Relaxed structures from a DFT study of a vacancy of Bi in free-standing monolayer BiOCl

They can include metastable forms and reference structures, such as a clean host or a free molecule. Learned potentials proposed many of the starting structures, and made any amorphous part.

A slab (Bi49Cl50O50, charge +1), relaxed in HSE06:
149
Lattice="19.2772 0 0 0 19.2772 0 0 0 21" pbc="T T F"
Cl 0.232 3.82 7.638
Cl 15.459 19.042 7.636
Cl 3.741 15.533 7.708
Cl 3.862 3.802 7.819
Cl 11.541 3.857 7.84
Cl 15.371 3.907 7.814
Cl 0.026 7.743 7.845
Cl 3.869 7.747 7.847
Cl 11.546 7.732 7.842
Cl 15.423 7.738 7.841
Cl 11.529 15.408 7.843
Cl 15.477 15.415 7.818
Cl 11.533 19.252 7.842
Cl 7.7 3.815 7.868
Cl 7.697 7.717 7.862
Cl 0.021 11.57 7.897
Cl 3.811 11.579 7.872
Cl 7.684 11.592 7.879
Cl 11.561 11.579 7.861
Cl 15.465 11.578 7.869
Cl 0.105 15.472 7.881
Cl 7.697 15.464 7.869
Cl 3.802 19.168 7.881
Cl 0.021 19.255 7.932
Cl 7.707 19.256 7.893
Bi 2.184 17.091 9.004
Bi 1.832 2.195 9.051
Bi 17.081 17.443 9.051
Bi 9.631 1.931 9.241
Bi 17.412 1.863 9.229
Bi 13.482 1.961 9.244
Bi 9.649 5.795 9.228
Bi 13.501 5.776 9.201
Bi 17.315 5.795 9.245
Bi 1.942 5.885 9.233
Bi 9.63 9.648 9.244
Bi 13.482 9.629 9.228
Bi 17.346 9.647 9.244
Bi 13.391 17.334 9.231
Bi 5.774 1.928 9.302
Bi 5.788 5.786 9.262
Bi 1.943 9.637 9.258
Bi 5.79 9.637 9.257
Bi 1.903 13.404 9.332
Bi 5.788 13.49 9.332
Bi 9.641 13.488 9.255
Bi 13.491 13.489 9.262
Bi 17.347 13.505 9.304
Bi 9.641 17.334 9.254
Bi 5.874 17.374 9.329
O 0.03 2.102 10.298
O 17.172 19.245 10.299
O 1.982 3.898 10.424
O 15.377 17.293 10.423
O 9.668 0.011 10.519
O 3.834 1.846 10.546
O 7.721 1.918 10.531
O 11.587 1.936 10.488
O 15.403 1.953 10.477
O 5.783 3.826 10.499
O 9.633 3.859 10.501
O 13.47 3.865 10.457
O 17.323 3.873 10.476
O 0.011 5.769 10.461
O 3.869 5.823 10.488
O 7.708 5.772 10.507
O 11.556 5.794 10.483
O 15.412 5.807 10.457
O 1.934 7.718 10.516
O 5.803 7.713 10.505
O 9.629 7.714 10.491
O 13.484 7.722 10.483
O 17.341 7.69 10.49
O 3.871 9.648 10.522
O 7.709 9.646 10.518
O 11.563 9.648 10.491
O 15.418 9.645 10.502
O 19.266 9.609 10.522
O 5.787 11.577 10.536
O 9.631 11.568 10.518
O 13.505 11.57 10.507
O 17.358 11.558 10.534
O 3.825 13.459 10.517
O 7.7 13.49 10.535
O 11.563 13.473 10.504
O 15.449 13.493 10.499
O 9.629 15.406 10.518
O 13.451 15.409 10.486
O 1.895 15.472 10.495
O 5.819 15.451 10.516
O 11.558 17.344 10.514
O 3.805 17.38 10.493
O 13.508 19.266 10.459
O 1.905 11.529 10.556
O 0.004 13.46 10.617
O 17.428 15.443 10.551
O 7.749 17.371 10.553
O 5.818 19.272 10.614
O 0.612 18.59 11.137
Bi 15.535 0.033 11.721
Bi 19.244 3.74 11.72
Bi 7.738 3.887 11.743
Bi 11.587 3.873 11.749
Bi 11.571 7.707 11.744
Bi 15.389 11.541 11.744
Bi 7.855 0.008 11.817
Bi 11.645 0.015 11.762
Bi 3.785 3.836 11.767
Bi 15.453 3.824 11.753
Bi 19.26 7.631 11.764
Bi 3.877 7.696 11.784
Bi 7.719 7.719 11.774
Bi 15.403 7.691 11.751
Bi 19.268 11.424 11.821
Bi 3.888 11.571 11.788
Bi 7.728 11.551 11.808
Bi 11.558 11.559 11.774
Bi 7.709 15.39 11.786
Bi 11.582 15.4 11.782
Bi 15.442 15.494 11.77
Bi 4.071 0.098 11.948
Bi 3.741 15.539 11.856
Bi 19.183 15.207 11.95
O 0.195 19.074 12.142
Cl 13.487 1.947 13.125
Cl 17.257 2.021 13.06
Cl 2.046 2.057 13.112
Cl 1.966 5.782 13.117
Cl 5.79 5.795 13.146
Cl 9.629 5.776 13.14
Cl 13.466 5.812 13.125
Cl 17.332 5.79 13.126
Cl 13.501 9.647 13.141
Cl 13.476 13.485 13.146
Cl 17.212 17.23 13.118
Cl 13.489 17.312 13.117
Cl 9.661 1.932 13.163
Cl 1.906 9.615 13.173
Cl 5.803 9.639 13.166
Cl 9.637 9.639 13.159
Cl 17.346 9.614 13.164
Cl 1.876 13.532 13.187
Cl 5.802 13.475 13.168
Cl 9.637 13.473 13.165
Cl 5.746 17.398 13.184
Cl 9.66 17.373 13.171
Cl 5.687 1.8 13.261
Cl 17.478 13.59 13.264
Cl 2.189 17.095 13.364

A slab (Bi49Cl50O50, net moment 1 μB), relaxed in HSE06:
149
Lattice="19.2772 0 0 0 19.2772 0 0 0 21" pbc="T T F"
Cl 0.237 3.837 7.686
Cl 19.127 0.094 7.801
Cl 3.875 15.426 7.763
Cl 15.365 19.148 7.779
Cl 3.851 3.779 7.877
Cl 7.698 3.813 7.936
Cl 11.524 3.87 7.919
Cl 15.329 3.936 7.878
Cl 0.026 7.744 7.9
Cl 3.879 7.728 7.906
Cl 7.696 7.699 7.93
Cl 11.529 7.729 7.917
Cl 15.412 7.745 7.912
Cl 3.86 11.547 7.92
Cl 0.027 11.553 7.929
Cl 7.706 11.577 7.939
Cl 11.553 11.569 7.932
Cl 15.443 11.563 7.932
Cl 7.735 15.447 7.928
Cl 11.545 15.418 7.924
Cl 15.426 15.402 7.914
Cl 0.081 15.452 7.915
Cl 3.833 19.181 7.9
Cl 7.734 19.262 7.947
Cl 11.538 19.257 7.931
Bi 2.245 17.075 9.023
Bi 1.783 2.168 9.112
Bi 17.193 17.494 9.209
Bi 9.634 1.928 9.33
Bi 17.373 1.887 9.255
Bi 13.487 1.96 9.333
Bi 5.776 5.775 9.339
Bi 9.643 5.793 9.314
Bi 13.491 5.789 9.293
Bi 17.313 5.81 9.335
Bi 1.929 5.872 9.305
Bi 1.938 9.631 9.33
Bi 5.786 9.629 9.332
Bi 9.636 9.645 9.328
Bi 13.493 9.649 9.319
Bi 17.352 9.66 9.32
Bi 9.664 13.487 9.339
Bi 13.522 13.513 9.344
Bi 9.681 17.336 9.339
Bi 13.463 17.345 9.332
Bi 5.761 1.912 9.358
Bi 1.911 13.398 9.353
Bi 5.808 13.473 9.378
Bi 17.364 13.538 9.363
Bi 5.904 17.354 9.366
O 19.265 2.111 10.334
O 17.139 0.054 10.365
O 1.969 3.876 10.469
O 0.01 5.779 10.53
O 15.404 5.827 10.543
O 1.943 15.434 10.503
O 3.846 17.349 10.494
O 15.417 17.321 10.548
O 9.668 0.009 10.604
O 13.517 0.001 10.569
O 3.82 1.823 10.582
O 7.713 1.911 10.602
O 11.583 1.938 10.586
O 15.369 1.99 10.58
O 5.762 3.808 10.57
O 9.625 3.856 10.589
O 13.456 3.891 10.551
O 17.303 3.902 10.564
O 3.857 5.804 10.563
O 7.694 5.758 10.587
O 11.543 5.801 10.574
O 1.936 7.717 10.584
O 5.797 7.699 10.579
O 9.618 7.71 10.578
O 13.478 7.734 10.578
O 17.345 7.7 10.57
O 3.875 9.636 10.588
O 7.709 9.638 10.6
O 11.557 9.647 10.577
O 15.427 9.65 10.578
O 19.275 9.624 10.586
O 1.927 11.536 10.601
O 5.8 11.567 10.599
O 9.635 11.565 10.597
O 13.504 11.568 10.593
O 17.367 11.568 10.592
O 0.032 13.474 10.618
O 3.852 13.462 10.568
O 7.718 13.488 10.608
O 11.571 13.479 10.594
O 15.45 13.488 10.573
O 5.83 15.439 10.574
O 9.646 15.409 10.6
O 13.471 15.414 10.578
O 17.41 15.437 10.601
O 7.756 17.363 10.62
O 11.574 17.352 10.606
O 0.827 18.296 10.564
O 19.141 17.442 10.703
O 5.815 19.256 10.656
Bi 15.532 0.063 11.804
Bi 19.218 3.715 11.787
Bi 3.767 3.802 11.813
Bi 7.723 3.875 11.819
Bi 11.581 3.877 11.835
Bi 15.44 3.852 11.839
Bi 19.263 7.649 11.835
Bi 11.568 7.714 11.831
Bi 15.403 7.716 11.832
Bi 3.881 11.566 11.849
Bi 15.419 11.575 11.83
Bi 7.831 0 11.877
Bi 11.644 0.014 11.854
Bi 3.869 7.685 11.854
Bi 7.712 7.713 11.851
Bi 7.732 11.545 11.873
Bi 19.268 11.499 11.863
Bi 11.577 11.566 11.851
Bi 0.006 15.364 11.926
Bi 7.735 15.385 11.852
Bi 11.615 15.409 11.862
Bi 3.793 15.481 11.866
Bi 15.51 15.492 11.869
Bi 4.023 0.055 11.96
Cl 1.976 1.958 13.094
Cl 13.472 1.962 13.239
Cl 17.271 2.051 13.158
Cl 1.96 5.768 13.19
Cl 5.768 5.769 13.228
Cl 9.603 5.769 13.237
Cl 13.452 5.83 13.23
Cl 17.342 5.814 13.218
Cl 1.928 9.624 13.24
Cl 13.493 9.645 13.238
Cl 17.362 9.632 13.236
Cl 1.953 13.511 13.226
Cl 5.793 13.49 13.242
Cl 13.478 13.474 13.242
Cl 17.265 17.212 13.213
Cl 13.491 17.323 13.223
Cl 5.634 1.764 13.314
Cl 9.633 1.927 13.257
Cl 5.798 9.63 13.25
Cl 9.62 9.633 13.253
Cl 9.629 13.481 13.257
Cl 17.412 13.526 13.26
Cl 2.066 17.124 13.265
Cl 5.713 17.392 13.25
Cl 9.647 17.37 13.263

A slab (Bi49Cl50O50, charge +2, net moment 1 μB), relaxed in HSE06:
149
Lattice="19.2772 0 0 0 19.2772 0 0 0 21" pbc="T T F"
Cl 0.233 3.82 7.639
Cl 15.451 19.047 7.645
Cl 3.749 15.525 7.707
Cl 3.868 3.806 7.828
Cl 15.368 3.907 7.828
Cl 15.475 15.416 7.824
Cl 7.699 3.816 7.882
Cl 11.544 3.857 7.853
Cl 0.023 7.746 7.858
Cl 7.702 7.716 7.875
Cl 11.548 7.732 7.859
Cl 15.419 7.734 7.854
Cl 3.869 7.75 7.857
Cl 0.015 11.569 7.908
Cl 3.811 11.574 7.882
Cl 7.689 11.588 7.892
Cl 11.565 11.578 7.875
Cl 15.463 11.582 7.885
Cl 11.529 15.404 7.856
Cl 0.1 15.475 7.893
Cl 7.703 15.461 7.881
Cl 3.804 19.172 7.893
Cl 0.03 19.253 7.948
Cl 7.711 19.259 7.905
Cl 11.531 19.252 7.856
Bi 1.83 2.2 9.035
Bi 2.192 17.089 8.987
Bi 17.075 17.434 9.04
Bi 9.63 1.928 9.241
Bi 17.412 1.859 9.226
Bi 13.481 1.964 9.24
Bi 9.65 5.797 9.229
Bi 13.502 5.774 9.199
Bi 17.311 5.794 9.242
Bi 1.943 5.891 9.229
Bi 9.631 9.646 9.244
Bi 13.481 9.626 9.23
Bi 17.348 9.646 9.245
Bi 13.385 17.336 9.226
Bi 5.777 1.933 9.299
Bi 5.79 5.786 9.259
Bi 1.941 9.637 9.254
Bi 5.789 9.639 9.259
Bi 1.903 13.404 9.333
Bi 5.788 13.49 9.328
Bi 9.638 13.487 9.257
Bi 13.488 13.486 9.261
Bi 17.345 13.501 9.299
Bi 9.639 17.334 9.251
Bi 5.874 17.373 9.332
O 0.037 2.102 10.295
O 17.167 19.238 10.299
O 1.979 3.901 10.421
O 15.374 17.296 10.42
O 9.668 0.012 10.521
O 3.838 1.854 10.549
O 7.719 1.92 10.534
O 11.586 1.939 10.493
O 15.404 1.949 10.475
O 5.786 3.83 10.5
O 9.638 3.859 10.508
O 13.47 3.863 10.463
O 17.324 3.87 10.476
O 0.013 5.763 10.463
O 3.868 5.827 10.486
O 7.708 5.774 10.511
O 11.555 5.788 10.49
O 15.413 5.805 10.463
O 1.931 7.719 10.517
O 5.807 7.717 10.508
O 9.633 7.714 10.498
O 13.487 7.721 10.491
O 17.335 7.689 10.494
O 3.873 9.647 10.521
O 7.707 9.642 10.52
O 11.565 9.648 10.499
O 15.419 9.641 10.509
O 19.264 9.609 10.525
O 5.788 11.575 10.536
O 9.638 11.57 10.523
O 13.505 11.572 10.513
O 17.355 11.557 10.535
O 3.824 13.454 10.511
O 7.701 13.487 10.535
O 11.562 13.472 10.507
O 15.45 13.496 10.503
O 9.632 15.401 10.522
O 13.451 15.407 10.49
O 1.896 15.469 10.493
O 5.824 15.451 10.511
O 17.422 15.451 10.545
O 11.555 17.343 10.516
O 3.807 17.377 10.489
O 13.51 19.263 10.464
O 1.9 11.531 10.557
O 0.005 13.464 10.615
O 7.747 17.374 10.555
O 5.819 19.27 10.614
O 0.616 18.572 11.152
Bi 15.53 0.024 11.712
Bi 19.25 3.744 11.71
Bi 7.736 3.888 11.749
Bi 11.585 3.872 11.747
Bi 7.853 0.007 11.819
Bi 11.64 0.014 11.768
Bi 3.784 3.837 11.764
Bi 15.454 3.821 11.754
Bi 19.263 7.633 11.77
Bi 3.875 7.698 11.786
Bi 7.717 7.721 11.775
Bi 11.57 7.706 11.754
Bi 15.405 7.689 11.751
Bi 19.27 11.422 11.825
Bi 15.392 11.541 11.75
Bi 3.89 11.574 11.789
Bi 7.723 11.554 11.816
Bi 11.556 11.557 11.775
Bi 7.703 15.387 11.79
Bi 11.576 15.402 11.782
Bi 15.438 15.487 11.763
Bi 19.187 15.207 11.946
Bi 3.734 15.547 11.859
Bi 4.074 0.103 11.952
O 0.196 19.081 12.143
Cl 17.266 1.996 13.036
Cl 13.489 1.938 13.114
Cl 2.043 2.068 13.104
Cl 1.963 5.782 13.107
Cl 5.791 5.802 13.136
Cl 9.633 5.774 13.134
Cl 13.468 5.805 13.116
Cl 17.334 5.785 13.115
Cl 13.502 9.648 13.134
Cl 13.483 13.495 13.137
Cl 13.492 17.315 13.106
Cl 17.199 17.251 13.104
Cl 9.665 1.933 13.154
Cl 1.899 9.617 13.163
Cl 5.806 9.637 13.159
Cl 9.642 9.641 13.151
Cl 17.344 9.61 13.156
Cl 1.866 13.535 13.18
Cl 5.807 13.468 13.156
Cl 9.641 13.471 13.159
Cl 17.47 13.602 13.25
Cl 5.748 17.399 13.176
Cl 9.66 17.371 13.161
Cl 5.685 1.799 13.257
Cl 2.193 17.089 13.361

A slab (Bi49Cl50O50, charge -1), relaxed in r2SCAN+rVV10:
149
Lattice="19.2536 0 0 0 19.2536 0 0 0 21" pbc="T T F"
Cl 3.969 0.021 7.748
Cl 19.089 15.285 7.653
Cl -0.001 0.005 7.841
Cl 7.73 0.004 7.847
Cl 19.106 3.839 7.809
Cl 3.877 3.893 7.85
Cl 7.72 3.861 7.848
Cl 3.842 7.704 7.843
Cl 7.721 7.701 7.835
Cl 11.561 7.696 7.846
Cl 15.397 7.712 7.849
Cl 3.853 11.526 7.81
Cl 7.734 11.534 7.82
Cl 19.218 11.544 7.835
Cl 11.566 11.561 7.833
Cl 15.388 11.564 7.843
Cl 3.92 15.324 7.786
Cl 7.744 15.391 7.826
Cl 15.361 15.419 7.844
Cl 11.571 0.008 7.884
Cl 11.565 3.827 7.859
Cl 15.411 3.807 7.902
Cl 19.229 7.708 7.852
Cl 11.569 15.417 7.863
Cl 15.392 0.008 7.952
Bi 5.731 1.92 9.247
Bi 5.759 5.761 9.243
Bi 9.619 5.775 9.247
Bi 1.918 9.607 9.239
Bi 5.781 9.613 9.231
Bi 9.63 9.621 9.236
Bi 1.97 13.459 9.193
Bi 5.792 13.474 9.205
Bi 9.624 13.477 9.234
Bi 13.454 13.459 9.237
Bi 17.339 13.46 9.212
Bi 17.389 17.211 9.179
Bi 5.767 17.341 9.223
Bi 9.626 17.334 9.249
Bi 1.934 17.386 9.162
Bi 1.869 1.874 9.299
Bi 9.613 1.925 9.256
Bi 13.487 1.95 9.287
Bi 17.422 2.023 9.321
Bi 1.919 5.751 9.29
Bi 13.485 5.775 9.278
Bi 17.326 5.798 9.29
Bi 13.476 9.619 9.252
Bi 17.331 9.622 9.255
Bi 13.507 17.351 9.28
O 0.049 17.044 10.185
O 2.046 19.214 10.351
O 7.691 1.926 10.516
O 11.534 1.918 10.538
O 3.848 1.953 10.526
O 0.005 2.066 10.474
O 13.454 3.848 10.526
O 5.783 3.865 10.509
O 9.625 3.853 10.516
O 3.854 5.801 10.509
O 7.707 5.784 10.508
O 11.55 5.777 10.525
O 15.389 5.823 10.53
O 19.241 5.771 10.537
O 1.92 7.697 10.514
O 5.783 7.711 10.508
O 9.633 7.701 10.504
O 13.459 7.712 10.521
O 17.328 7.722 10.534
O 0.002 9.63 10.511
O 3.845 9.626 10.487
O 7.715 9.622 10.491
O 11.55 9.631 10.512
O 15.396 9.636 10.511
O 5.794 11.532 10.488
O 9.638 11.55 10.496
O 1.923 11.564 10.475
O 13.468 11.553 10.508
O 17.327 11.56 10.505
O 3.878 13.438 10.451
O 0.006 13.513 10.455
O 7.717 13.463 10.492
O 11.55 13.486 10.511
O 15.377 13.479 10.514
O 1.998 15.347 10.466
O 5.803 15.376 10.468
O 9.627 15.403 10.506
O 13.483 15.397 10.526
O 17.267 15.407 10.487
O 3.874 17.28 10.481
O 7.694 17.325 10.501
O 11.546 17.333 10.535
O 5.752 19.247 10.489
O 9.607 19.25 10.521
O 13.459 0.011 10.586
O 15.413 1.889 10.606
O 1.951 3.88 10.556
O 17.282 3.875 10.555
O 15.391 17.351 10.571
O 17.41 19.116 10.749
Bi 0.109 15.446 11.64
Bi 3.861 11.552 11.74
Bi 3.869 15.404 11.75
Bi 15.36 15.356 11.728
Bi 3.701 19.22 11.744
Bi 7.627 0.002 11.766
Bi 11.471 0.001 11.806
Bi 15.262 0.035 11.842
Bi 0.033 3.749 11.843
Bi 3.836 3.824 11.808
Bi 7.68 3.847 11.773
Bi 11.539 3.857 11.776
Bi 0.003 7.683 11.789
Bi 3.857 7.696 11.772
Bi 7.7 7.696 11.768
Bi 11.543 7.705 11.784
Bi 15.395 7.703 11.796
Bi 7.701 11.546 11.756
Bi 11.546 11.547 11.772
Bi 15.408 11.547 11.781
Bi 0.009 11.569 11.759
Bi 7.683 15.401 11.755
Bi 11.523 15.404 11.78
Bi 15.43 3.854 11.866
Cl 18.335 18.795 12.13
Cl 1.99 2.007 13.146
Cl 1.93 13.467 13.134
Cl 2.002 17.229 13.109
Cl 5.801 1.939 13.172
Cl 9.61 1.918 13.19
Cl 13.465 1.901 13.224
Cl 1.952 5.832 13.197
Cl 5.804 5.82 13.179
Cl 9.625 5.79 13.181
Cl 13.445 5.819 13.204
Cl 17.273 5.86 13.187
Cl 5.784 9.638 13.164
Cl 9.633 9.637 13.176
Cl 1.918 9.661 13.155
Cl 13.463 9.654 13.186
Cl 17.335 9.671 13.173
Cl 5.802 13.44 13.157
Cl 9.636 13.481 13.172
Cl 13.483 13.489 13.181
Cl 17.322 13.468 13.154
Cl 5.796 17.287 13.157
Cl 9.617 17.313 13.184
Cl 13.46 17.341 13.238
Cl 17.143 2.279 13.347

A slab (Bi49Cl50O50, charge -1), relaxed in r2SCAN+rVV10:
149
Lattice="19.2536 0 0 0 19.2536 0 0 0 21" pbc="T T F"
Cl 19.163 0.027 7.745
Cl 0.162 3.849 7.72
Cl 15.336 3.914 7.844
Cl 0.022 15.303 7.784
Cl 3.968 15.337 7.794
Cl 15.313 19.228 7.772
Cl 7.701 0 7.886
Cl 11.524 0.002 7.871
Cl 3.816 3.769 7.855
Cl 7.661 3.804 7.889
Cl 11.51 3.867 7.87
Cl 0.019 7.721 7.859
Cl 3.872 7.695 7.865
Cl 7.684 7.673 7.882
Cl 11.522 7.707 7.872
Cl 15.395 7.726 7.87
Cl 0.019 11.533 7.872
Cl 3.878 11.522 7.867
Cl 7.712 11.54 7.876
Cl 11.548 11.548 7.878
Cl 15.417 11.552 7.881
Cl 7.731 15.409 7.871
Cl 11.542 15.395 7.87
Cl 15.392 15.391 7.862
Cl 3.81 19.184 7.857
Bi 2.07 17.186 9.043
Bi 1.783 2.084 9.158
Bi 17.317 17.474 9.209
Bi 5.727 1.887 9.303
Bi 9.625 1.917 9.274
Bi 13.495 1.937 9.275
Bi 17.35 1.895 9.255
Bi 1.913 5.831 9.273
Bi 5.751 5.756 9.294
Bi 9.622 5.77 9.271
Bi 13.478 5.779 9.258
Bi 17.314 5.785 9.295
Bi 1.926 9.626 9.285
Bi 5.776 9.62 9.279
Bi 9.626 9.628 9.275
Bi 13.488 9.641 9.272
Bi 17.339 9.652 9.277
Bi 1.913 13.439 9.276
Bi 5.783 13.469 9.281
Bi 9.651 13.476 9.276
Bi 13.52 13.508 9.278
Bi 17.385 13.554 9.287
Bi 5.827 17.319 9.28
Bi 9.662 17.324 9.277
Bi 13.5 17.342 9.27
O 17.186 0.041 10.378
O 19.242 2.068 10.37
O 9.648 0.002 10.546
O 13.501 0.008 10.526
O 3.738 1.782 10.529
O 7.691 1.898 10.54
O 11.557 1.931 10.537
O 15.377 1.977 10.536
O 5.726 3.779 10.534
O 9.607 3.843 10.544
O 1.951 3.861 10.463
O 13.451 3.878 10.521
O 17.288 3.881 10.534
O 7.671 5.738 10.545
O 0.006 5.772 10.515
O 3.844 5.781 10.541
O 11.53 5.785 10.531
O 15.393 5.812 10.515
O 1.93 7.707 10.548
O 5.783 7.685 10.537
O 9.606 7.69 10.534
O 13.465 7.717 10.537
O 17.329 7.7 10.534
O 0.004 9.622 10.543
O 3.864 9.618 10.542
O 7.704 9.62 10.549
O 11.547 9.633 10.533
O 15.411 9.639 10.535
O 1.934 11.539 10.542
O 5.794 11.542 10.544
O 9.628 11.55 10.54
O 13.495 11.564 10.54
O 17.349 11.562 10.537
O 0.033 13.482 10.546
O 3.862 13.452 10.519
O 7.716 13.478 10.549
O 11.561 13.474 10.537
O 15.444 13.503 10.528
O 1.954 15.411 10.47
O 5.806 15.417 10.516
O 9.638 15.4 10.54
O 13.478 15.406 10.532
O 17.416 15.486 10.518
O 7.727 17.337 10.547
O 11.565 17.333 10.543
O 15.41 17.321 10.506
O 0.028 17.364 10.464
O 3.833 17.361 10.457
O 1.094 18.374 10.564
O 5.778 19.229 10.604
Bi 11.621 0.008 11.799
Bi 15.542 0.03 11.778
Bi 19.208 3.702 11.793
Bi 3.762 3.79 11.803
Bi 7.693 3.84 11.782
Bi 15.412 3.849 11.811
Bi 11.562 3.855 11.796
Bi 3.855 7.683 11.817
Bi 7.697 7.696 11.807
Bi 11.552 7.703 11.794
Bi 15.396 7.712 11.799
Bi 19.243 7.67 11.801
Bi 7.714 11.544 11.811
Bi 0 11.568 11.805
Bi 3.865 11.554 11.802
Bi 11.569 11.561 11.799
Bi 15.427 11.584 11.788
Bi 3.812 15.426 11.795
Bi 7.724 15.381 11.791
Bi 11.599 15.404 11.804
Bi 0.057 15.54 11.844
Bi 15.486 15.47 11.803
Bi 7.772 19.244 11.814
Bi 3.934 19.227 11.886
Cl 1.947 1.954 13.096
Cl 17.256 2.036 13.143
Cl 5.646 1.782 13.224
Cl 9.608 1.926 13.21
Cl 13.446 1.96 13.198
Cl 5.757 5.737 13.195
Cl 1.962 5.754 13.171
Cl 9.588 5.758 13.195
Cl 13.436 5.817 13.199
Cl 17.309 5.812 13.191
Cl 1.941 9.616 13.201
Cl 5.796 9.61 13.211
Cl 9.616 9.617 13.204
Cl 13.472 9.637 13.195
Cl 17.33 9.631 13.195
Cl 1.973 13.476 13.17
Cl 5.787 13.479 13.196
Cl 9.626 13.473 13.205
Cl 13.478 13.473 13.194
Cl 17.37 13.502 13.182
Cl 9.631 17.332 13.21
Cl 13.481 17.304 13.184
Cl 17.286 17.254 13.159
Cl 5.715 17.369 13.203
Cl 2.054 17.091 13.28

A slab (Bi49Cl50O50, charge -1), relaxed in HSE06:
149
Lattice="19.2772 0 0 0 19.2772 0 0 0 21" pbc="T T F"
Cl 19.081 15.322 7.641
Cl 3.982 0.019 7.731
Cl 0.031 -0.001 7.831
Cl 7.738 0 7.829
Cl 11.577 3.827 7.834
Cl 19.089 3.81 7.777
Cl 3.892 3.9 7.828
Cl 7.731 3.866 7.825
Cl 3.841 7.712 7.819
Cl 7.733 7.709 7.811
Cl 11.576 7.705 7.823
Cl 15.422 7.721 7.827
Cl 19.249 7.715 7.833
Cl 3.851 11.536 7.786
Cl 7.744 11.543 7.796
Cl 11.581 11.573 7.809
Cl 15.41 11.575 7.823
Cl 19.236 11.559 7.817
Cl 3.929 15.336 7.769
Cl 7.752 15.406 7.804
Cl 11.574 15.425 7.838
Cl 15.38 15.446 7.831
Cl 11.574 0.008 7.863
Cl 15.431 3.798 7.882
Cl 15.394 19.275 7.935
Bi 5.74 1.921 9.238
Bi 9.628 1.928 9.243
Bi 5.769 5.764 9.231
Bi 9.631 5.784 9.236
Bi 1.923 9.619 9.231
Bi 5.792 9.623 9.223
Bi 9.643 9.629 9.225
Bi 13.494 9.629 9.244
Bi 17.352 9.639 9.246
Bi 1.987 13.465 9.192
Bi 5.8 13.49 9.196
Bi 9.636 13.487 9.222
Bi 13.466 13.47 9.226
Bi 17.364 13.479 9.208
Bi 17.415 17.221 9.196
Bi 1.928 17.412 9.16
Bi 5.776 17.356 9.216
Bi 9.641 17.351 9.237
Bi 1.876 1.871 9.289
Bi 13.503 1.957 9.278
Bi 17.448 2.053 9.302
Bi 1.933 5.77 9.287
Bi 13.502 5.78 9.274
Bi 17.345 5.816 9.285
Bi 13.529 17.368 9.267
O 0.059 17.053 10.19
O 2.074 19.24 10.331
O 0.011 2.092 10.445
O 3.888 13.441 10.432
O 0.006 13.53 10.442
O 5.815 15.389 10.449
O 7.701 1.925 10.499
O 11.542 1.919 10.522
O 3.859 1.957 10.515
O 1.962 3.892 10.546
O 5.798 3.872 10.488
O 9.637 3.858 10.495
O 13.461 3.854 10.506
O 17.299 3.876 10.538
O 3.861 5.815 10.487
O 7.72 5.792 10.489
O 11.563 5.785 10.508
O 15.409 5.837 10.511
O 19.265 5.779 10.518
O 1.923 7.704 10.496
O 5.792 7.722 10.491
O 9.646 7.709 10.485
O 13.475 7.72 10.504
O 17.352 7.732 10.518
O 0.004 9.643 10.496
O 3.849 9.635 10.469
O 7.726 9.63 10.471
O 11.565 9.642 10.493
O 15.415 9.647 10.494
O 5.804 11.538 10.472
O 1.926 11.576 10.46
O 9.649 11.558 10.477
O 13.483 11.565 10.49
O 17.35 11.573 10.492
O 7.727 13.474 10.474
O 11.56 13.496 10.49
O 15.393 13.491 10.498
O 2.009 15.35 10.463
O 9.638 15.417 10.486
O 13.49 15.404 10.507
O 17.286 15.427 10.483
O 3.885 17.299 10.476
O 7.703 17.345 10.484
O 11.553 17.35 10.521
O 5.759 19.269 10.476
O 9.618 19.271 10.503
O 13.467 0.009 10.565
O 15.419 1.895 10.601
O 15.381 17.361 10.563
O 17.421 19.108 10.773
Bi 0.125 15.443 11.626
Bi 7.64 0 11.741
Bi 7.69 3.849 11.745
Bi 11.552 3.861 11.748
Bi 3.869 7.704 11.749
Bi 7.711 7.702 11.743
Bi 0.007 11.574 11.739
Bi 3.871 11.562 11.718
Bi 7.712 11.557 11.73
Bi 11.558 11.556 11.746
Bi 3.872 15.425 11.737
Bi 7.691 15.415 11.729
Bi 15.359 15.36 11.707
Bi 3.722 19.235 11.72
Bi 15.249 0.028 11.82
Bi 0.052 3.76 11.819
Bi 3.843 3.82 11.789
Bi 0.001 7.692 11.766
Bi 11.557 7.711 11.761
Bi 15.411 7.704 11.773
Bi 15.425 11.558 11.757
Bi 11.529 15.418 11.751
Bi 11.473 19.274 11.779
Bi 15.46 3.837 11.853
Cl 18.285 18.788 12.168
Cl 1.919 9.672 13.143
Cl 5.817 13.447 13.145
Cl 1.945 13.472 13.128
Cl 2.051 17.215 13.118
Cl 5.813 17.302 13.148
Cl 9.622 1.914 13.177
Cl 13.479 1.904 13.216
Cl 5.818 1.95 13.163
Cl 2.016 2.051 13.151
Cl 1.958 5.844 13.186
Cl 5.817 5.834 13.166
Cl 9.637 5.801 13.167
Cl 13.459 5.837 13.19
Cl 17.291 5.881 13.174
Cl 5.794 9.646 13.152
Cl 9.646 9.648 13.163
Cl 13.478 9.667 13.172
Cl 17.362 9.686 13.161
Cl 9.648 13.493 13.158
Cl 13.497 13.497 13.171
Cl 17.339 13.482 13.15
Cl 9.63 17.332 13.172
Cl 13.483 17.361 13.236
Cl 17.161 2.318 13.359
